Relaxed crystal structures

TmFe2Al (Pmma), relaxed in r2SCAN:
{"group": "Pmma", "cell": {"a": 4.96, "b": 3.966, "c": 6.81}, "sites": [["Tm", "2e", 0.25, 0, 0.3105], ["Fe", "2b", 0, 0.5, 0], ["Fe", "2e", 0.25, 0, 0.9013], ["Al", "2f", 0.25, 0.5, 0.6638]]}

TmFe2Al (P63/mmc), relaxed in r2SCAN:
{"group": "P6_3/mmc", "cell": {"a": 5.164, "c": 16.544}, "sites": [["Tm", "2c", "1/3", "2/3", 0.25], ["Tm", "4f", "1/3", "2/3", 0.04], ["Al", "2a", 0, 0, 0], ["Al", "2b", 0, 0, 0.25], ["Al", "2d", "1/3", "2/3", 0.75], ["Fe", "12k", 0.8307, 0.6614, 0.1258]]}

Fe5GaAl4 (P4/mmm), relaxed in r2SCAN:
{"group": "P4/mmm", "cell": {"a": 2.62, "c": 18.638}, "sites": [["Fe", "1a", 0, 0, 0], ["Fe", "2g", 0, 0, 0.1997], ["Fe", "2g", 0, 0, 0.3995], ["Ga", "1d", 0.5, 0.5, 0.5], ["Al", "2h", 0.5, 0.5, 0.0997], ["Al", "2h", 0.5, 0.5, 0.2995]]}

FeAl (P4/mmm), relaxed in r2SCAN:
{"group": "P4/mmm", "cell": {"a": 2.623, "c": 3.714}, "sites": [["Fe", "1a", 0, 0, 0], ["Al", "1d", 0.5, 0.5, 0.5]]}

Sc2Fe3Al (P63/mmc), relaxed in r2SCAN:
{"group": "P6_3/mmc", "cell": {"a": 5.09, "c": 8.172}, "sites": [["Sc", "4f", "1/3", "2/3", 0.0647], ["Fe", "6h", 0.8267, 0.6534, 0.25], ["Al", "2a", 0, 0, 0]]}

CsBaFe4As4 (Cmmm), relaxed in r2SCAN:
{"group": "Cmmm", "cell": {"a": 5.786, "b": 14.188, "c": 5.493}, "sites": [["Cs", "2a", 0, 0, 0], ["Ba", "2c", 0.5, 0, 0.5], ["Fe", "8m", 0.25, 0.25, 0.2389], ["As", "4i", 0, 0.3526, 0], ["As", "4j", 0, 0.1537, 0.5]]}

NaSrFe4As4 (Cmmm), relaxed in r2SCAN:
{"group": "Cmmm", "cell": {"a": 5.646, "b": 13.01, "c": 5.346}, "sites": [["Na", "2a", 0, 0, 0], ["Sr", "2c", 0.5, 0, 0.5], ["Fe", "8m", 0.25, 0.25, 0.2627], ["As", "4i", 0, 0.3575, 0], ["As", "4j", 0, 0.1339, 0.5]]}
